Relaxed structures: Pm-3n W(110) on I23 Bi12GeO20(110)

2 cells of W(110) on 1 of Bi12GeO20(110), with [1-1-1] along [1-1-1]; the film is strained by +0.4% and +0.4% in the plane and −0.1% along its normal. The learned potential PET-MAD placed the film on the substrate, for up to three pairs of terminations. DFT then relaxed up to 6 Å on each side of the interface, with the rest of the substrate held and the rest of the film rigid, and the same atoms of each slab alone.

The interface (Bi36Ge3O60W64), relaxed in r2SCAN+rVV10:
163
Lattice="8.7578 0 0 -2.9193 8.257 0 0 0 50.4" pbc="T T F"
Bi 3.986 3.894 7.481
O 4.579 6.088 7.784
O 2.211 4.739 8.085
O -1.004 3.807 8.177
O 2.108 8.01 8.318
Bi 6.62 5.677 8.62
Bi 2.961 0.207 8.675
O 3.488 2.208 8.831
O 5.245 4.147 9.265
Bi 2.96 6.446 9.307
O 0.713 0.889 9.439
Bi 0.623 3.514 9.422
Bi 6.081 2.1 9.783
O 0.503 5.673 9.95
O 6.378 6.574 10.706
O 3.364 0.032 10.778
Ge 0.044 0.052 10.807
O 7.042 0.07 10.841
O 7.624 3.202 10.875
O 5.091 2.379 11.652
Bi 0.081 6.318 11.872
Bi 2.974 1.863 11.958
Bi 4.885 4.929 12.193
O 0.633 0.744 12.316
O 2.174 6.314 12.479
O 0.747 4.045 12.704
Bi -0.931 2.827 13.002
Bi 3.039 8.068 13.217
O 6.607 4.652 13.36
O 3.513 0.578 13.533
O 3.687 3.736 13.586
O 4.696 6.641 13.625
Bi 1.988 4.601 14.439
Bi -2.164 7.536 14.362
O 8.131 0.593 15.214
O 1.776 2.512 15.176
O 2.293 7.633 15.267
O -0.735 3.651 15.441
Bi 3.675 1.426 15.583
Bi 5.895 4.193 15.798
O 6.432 6.185 16.121
O 2.293 0.031 16.295
O 3.51 4.964 16.529
Bi 0.119 2.151 16.616
Bi 3.675 7.552 16.831
Bi 0.119 6.295 16.943
O 6.432 1.494 17.122
O 3.51 2.458 17.976
O 1.147 4.128 17.976
Ge 2.919 4.128 17.976
O 6.348 4.128 17.976
O 1.776 7.361 17.976
O -0.735 6.563 18.83
Bi 5.895 2.211 19.009
Bi 5.895 5.982 19.12
Bi 1.988 0.829 19.335
O 3.51 4.964 19.422
O -0.735 2.172 19.657
O 3.687 8.126 19.83
Bi 1.988 6.955 20.153
Bi 0.119 3.94 20.368
O 3.687 0.524 20.511
O 6.432 4.706 20.684
O -2.151 7.864 20.737
O 1.776 2.512 20.775
Bi 3.675 3.408 21.512
Bi 7.827 0.472 21.59
O 4.696 6.641 22.327
O -0.627 3.505 22.418
O 2.293 4.722 22.365
O 2.184 7.78 22.591
Bi 6.594 5.554 22.734
Bi 2.976 0.064 22.949
O 3.609 2.04 23.31
O 5.19 4.196 23.522
O 0.659 0.614 23.636
Bi 3.106 6.338 23.784
O 0.168 5.67 23.933
Bi 5.953 2.224 24.038
Bi 0.855 3.592 23.96
O 6.991 0.146 25.122
Ge 5.807 8.12 25.067
O 6.232 6.419 25.199
O 0.479 8.122 25.188
O -1.032 3.298 25.296
O 1.834 4.94 25.825
O 5.083 2.532 25.942
Bi 0.04 6.088 25.985
Bi 2.761 1.617 26.296
O 0.607 0.79 26.459
Bi 4.829 4.621 26.58
Bi 7.577 2.144 27.115
O 3.535 3.406 27.94
O 3.116 0.403 27.986
O 6.445 4.068 27.953
O 0.432 2.568 28.631
O 5.175 6.154 28.78
Bi 6.072 0.024 29.006
Bi 1.47 5.534 29.023
W 3.4 3.311 29.791
W 6.049 4.518 29.824
W -2.522 7.43 29.85
W 2.933 0.506 29.851
W 0.874 2.006 30.326
W 3.976 5.947 30.625
W 5.332 1.972 30.818
W -0.59 6.096 30.817
W 7.664 0.31 31.581
W 7.49 3.473 31.627
W 1.656 7.582 31.587
W 1.776 4.4 31.653
W 3.126 1.915 32.515
W 4.609 3.992 32.544
W 6.043 6.041 32.536
W -1.255 8.136 32.514
W 6.086 1.379 33.344
W 0.266 2.395 33.315
W 3.154 6.549 33.332
W 0.249 5.515 33.352
W 0.969 8.101 34.236
W 2.426 3.967 34.286
W 6.823 3.957 34.261
W 5.332 8.095 34.277
W 1.699 1.387 35.143
W 4.619 2.417 35.143
W 4.618 5.516 35.143
W -1.219 6.545 35.143
W 7.537 1.902 36.033
W 0.24 3.966 36.032
W 1.698 6.031 36.033
W 3.159 8.095 36.032
W 3.159 0.355 36.921
W 3.16 3.45 36.92
W 6.078 4.483 36.921
W -2.678 7.579 36.92
W 0.968 1.903 37.809
W 5.349 1.903 37.811
W -0.49 6.031 37.811
W 3.888 6.031 37.809
W 7.544 0.348 38.705
W 7.53 3.455 38.706
W 1.706 4.476 38.705
W 1.692 7.583 38.706
W 3.156 1.902 39.58
W 4.619 3.965 39.583
W 6.076 6.03 39.58
W -1.22 8.093 39.583
W 6.045 1.412 40.45
W 0.275 2.393 40.451
W 0.207 5.54 40.45
W 3.195 6.522 40.451
W 2.469 3.941 41.438
W 6.771 3.995 41.434
W 0.933 8.123 41.434
W 5.388 8.069 41.438
W 1.755 1.349 42.213
W 4.565 2.452 42.212
W 4.675 5.477 42.213
W -1.273 6.581 42.212
W 7.547 1.907 42.9
W 0.242 3.972 42.9
W 1.708 6.035 42.9
W 3.161 8.101 42.9

The strained slab of Pm-3n W(110) alone (W64), relaxed in r2SCAN+rVV10:
64
Lattice="8.7578 0 0 -2.9193 8.257 0 0 0 25.92" pbc="T T F"
W 2.817 0.587 6.559
W 3.445 3.24 6.559
W 5.736 4.715 6.559
W -2.394 7.368 6.559
W 5.441 1.827 7.128
W 0.82 1.999 7.13
W -0.397 5.955 7.128
W 3.739 6.127 7.13
W 7.545 0.34 8.053
W 7.473 3.486 8.054
W 1.707 4.468 8.053
W 1.635 7.615 8.054
W 3.13 1.913 9.011
W 4.59 3.977 9.011
W 6.05 6.042 9.011
W -1.248 8.106 9.011
W 6.04 1.404 9.805
W 0.222 2.422 9.806
W 0.201 5.533 9.805
W 3.141 6.55 9.806
W 2.397 3.98 10.73
W 6.783 3.974 10.73
W 0.945 8.103 10.73
W 5.316 8.109 10.73
W 1.67 1.398 11.617
W 4.591 2.428 11.617
W 4.59 5.526 11.617
W -1.248 6.556 11.617
W 7.508 1.913 12.507
W 0.211 3.977 12.505
W 1.67 6.042 12.507
W 3.131 8.105 12.505
W 3.131 0.365 13.395
W 3.132 3.461 13.394
W 6.05 4.494 13.395
W 6.051 7.59 13.394
W 0.94 1.914 14.283
W 5.32 1.913 14.285
W -0.518 6.042 14.285
W 3.859 6.042 14.283
W 7.516 0.359 15.179
W 7.502 3.466 15.18
W 1.677 4.487 15.179
W 1.663 7.594 15.18
W 3.128 1.913 16.054
W 4.591 3.976 16.057
W 6.047 6.041 16.054
W -1.248 8.104 16.057
W 6.017 1.423 16.924
W 0.247 2.404 16.925
W 0.178 5.551 16.924
W 3.166 6.532 16.925
W 2.44 3.951 17.912
W 6.743 4.005 17.908
W 0.904 8.134 17.908
W 5.36 8.08 17.912
W 1.727 1.36 18.687
W 4.537 2.463 18.686
W 4.646 5.488 18.687
W -1.302 6.592 18.686
W 7.518 1.918 19.373
W 0.213 3.983 19.374
W 1.68 6.046 19.373
W 3.133 8.111 19.374

The interface (Bi36Ge3O60W64), relaxed in r2SCAN+rVV10:
163
Lattice="8.7578 0 0 -2.9193 8.257 0 0 0 50.4" pbc="T T F"
Bi 3.986 3.894 7.188
O 4.579 6.088 7.491
O 2.211 4.739 7.793
O -1.004 3.807 7.885
O 2.108 8.01 8.025
Bi 6.62 5.677 8.328
Bi 2.961 0.207 8.383
O 3.488 2.208 8.539
O 5.245 4.147 8.972
Bi 2.96 6.446 9.015
O 0.713 0.889 9.147
Bi 0.623 3.514 9.13
Bi 6.081 2.1 9.49
O 0.503 5.673 9.657
O 6.378 6.574 10.414
O 3.364 0.032 10.485
Ge 0.044 0.052 10.514
O 7.042 0.07 10.549
O 7.624 3.202 10.582
O 5.091 2.379 11.359
Bi 0.081 6.318 11.58
Bi 2.974 1.863 11.665
Bi 4.885 4.929 11.901
O 0.633 0.744 12.024
O 2.174 6.314 12.186
O 0.747 4.045 12.412
Bi -0.931 2.827 12.71
Bi 3.039 8.068 12.925
O 6.607 4.652 13.068
O 3.513 0.578 13.241
O 3.687 3.736 13.294
O 4.696 6.641 13.332
Bi 1.988 4.601 14.146
Bi -2.164 7.536 14.069
O 8.131 0.593 14.922
O 1.776 2.512 14.884
O 2.293 7.633 14.975
O -0.735 3.651 15.148
Bi 3.675 1.426 15.291
Bi 5.895 4.193 15.506
O 6.432 6.185 15.829
O 2.293 0.031 16.002
O 3.51 4.964 16.236
Bi 0.119 2.151 16.324
Bi 3.675 7.552 16.539
Bi 0.119 6.295 16.65
O 6.432 1.494 16.829
O 3.51 2.458 17.683
O 1.147 4.128 17.683
Ge 2.919 4.128 17.683
O 6.348 4.128 17.683
O 1.776 7.361 17.683
O -0.735 6.563 18.537
Bi 5.895 2.211 18.716
Bi 5.895 5.982 18.828
Bi 1.988 0.829 19.043
O 3.51 4.964 19.13
O -0.735 2.172 19.364
O 3.687 8.126 19.538
Bi 1.988 6.955 19.861
Bi 0.119 3.94 20.076
O 3.687 0.524 20.218
O 6.432 4.706 20.392
O -2.151 7.864 20.445
O 1.776 2.512 20.483
Bi 3.675 3.408 21.22
Bi 7.827 0.472 21.297
O 4.696 6.641 22.034
O -0.627 3.505 22.126
O 2.293 4.722 22.073
O 2.184 7.78 22.299
Bi 6.594 5.554 22.442
Bi 2.976 0.064 22.657
O 3.396 2.078 23.146
O 5.135 4.214 23.118
O 0.618 0.717 23.251
Bi 3.052 6.236 23.458
Bi 6.147 2.36 23.782
Bi 0.63 3.514 23.761
O 0.652 5.687 23.947
O 7.138 0.262 24.773
O -1.239 3.64 24.753
O 3.297 0.034 24.942
Ge 0.17 0.141 24.88
O -2.286 6.678 24.949
Bi 2.959 2.071 25.505
O 5.193 2.148 25.644
O 0.921 1.335 25.891
Bi 0.293 6.282 25.951
O 2.405 6.562 25.999
Bi 5.367 5.551 26.604
Bi 6.021 0.202 26.651
O 5.201 7.647 27.105
O 1.274 4.104 27.367
O -1.872 5.467 28.113
Bi 7.742 2.4 28.399
O 4.132 5.991 28.44
O 3.738 3.379 28.651
W 1.75 3.51 28.983
Bi 0.507 7.691 28.988
W 4.789 7.749 29.21
W 3.83 4.985 30.028
W -1.545 5.685 29.957
W 1.026 1.026 30.073
W 4.232 2.061 30.088
W 6.959 1.396 31.028
W -0.344 3.485 31.017
W 1.167 5.499 30.967
W 2.629 7.592 31.022
W 5.585 7.011 31.613
W 5.525 3.996 31.716
W 2.602 2.907 31.779
W -0.331 8.1 31.777
W 0.409 1.377 32.676
W 4.78 1.393 32.716
W -1.041 5.546 32.714
W 3.351 5.497 32.684
W 4.113 8.068 33.532
W 6.959 2.962 33.569
W 1.147 3.969 33.58
W 1.132 7.075 33.561
W 2.601 1.383 34.442
W 4.06 3.449 34.441
W 5.523 5.518 34.438
W -1.774 7.584 34.429
W 5.528 0.871 35.32
W -0.311 1.904 35.32
W -0.31 4.999 35.32
W 2.608 6.032 35.32
W 1.88 3.45 36.209
W 6.258 3.451 36.211
W 0.42 7.58 36.211
W 4.799 7.578 36.209
W 1.147 0.871 37.1
W 4.069 1.902 37.1
W 4.067 4.999 37.1
W -1.769 6.031 37.1
W 6.994 1.379 38.002
W -0.302 3.447 38.001
W 1.156 5.507 38.002
W 2.617 7.575 38.001
W 5.549 3.951 38.844
W -0.289 8.08 38.844
W 2.58 2.954 38.867
W 5.499 7.083 38.867
W 0.431 1.383 39.711
W 4.82 1.373 39.735
W -1.018 5.501 39.735
W 3.351 5.512 39.711
W 7.018 2.917 40.682
W 1.18 7.046 40.682
W 1.157 3.97 40.804
W 4.076 8.099 40.804
W 2.631 1.376 41.381
W 4.093 3.436 41.381
W 5.55 5.505 41.381
W -1.745 7.565 41.381
W -0.133 1.798 42.205
W 2.786 5.926 42.205
W 5.302 1.03 42.39
W -0.536 5.158 42.39
W 6.395 3.361 43.068
W 0.556 7.489 43.068

The strained slab of Pm-3n W(110) alone (W64), relaxed in r2SCAN+rVV10:
64
Lattice="8.7578 0 0 -2.9193 8.257 0 0 0 26.88" pbc="T T F"
W 1.913 3.235 6.555
W 4.833 7.363 6.555
W 0.822 0.911 7.284
W 3.741 5.04 7.284
W 4.105 1.621 7.443
W -1.734 5.749 7.442
W 6.919 1.25 8.248
W -0.378 3.327 8.231
W 1.08 5.379 8.247
W 2.541 7.455 8.232
W 5.481 3.814 8.822
W -0.358 7.942 8.823
W 2.562 2.787 8.959
W 5.481 6.915 8.959
W 0.362 1.253 9.91
W 4.728 1.26 9.938
W -1.111 5.389 9.938
W 3.281 5.382 9.91
W 6.89 2.832 10.764
W 1.09 3.835 10.795
W 1.052 6.961 10.764
W 4.01 7.963 10.796
W 2.538 1.255 11.667
W 4.003 3.325 11.668
W 5.457 5.384 11.667
W -1.835 7.454 11.668
W 5.452 0.749 12.551
W -0.388 1.782 12.55
W -0.387 4.878 12.551
W 2.531 5.911 12.55
W 1.803 3.329 13.44
W 6.181 3.33 13.441
W 0.343 7.458 13.441
W 4.722 7.457 13.44
W 1.071 0.749 14.33
W 3.992 1.781 14.33
W 3.99 4.878 14.33
W -1.846 5.909 14.33
W 6.917 1.257 15.232
W -0.379 3.325 15.231
W 1.079 5.386 15.232
W 2.54 7.454 15.231
W 2.503 2.833 16.097
W 5.473 3.83 16.074
W 5.422 6.961 16.097
W -0.366 7.958 16.074
W 0.354 1.262 16.941
W 3.274 5.39 16.941
W 4.743 1.251 16.965
W -1.095 5.38 16.965
W 6.941 2.796 17.913
W 1.103 6.924 17.913
W 1.08 3.849 18.034
W 4 7.977 18.034
W 2.554 1.254 18.612
W 4.016 3.315 18.611
W 5.473 5.383 18.612
W -1.822 7.443 18.611
W -0.21 1.676 19.435
W 2.709 5.804 19.435
W 5.225 0.908 19.62
W -0.613 5.037 19.62
W 6.318 3.24 20.298
W 0.479 7.368 20.298
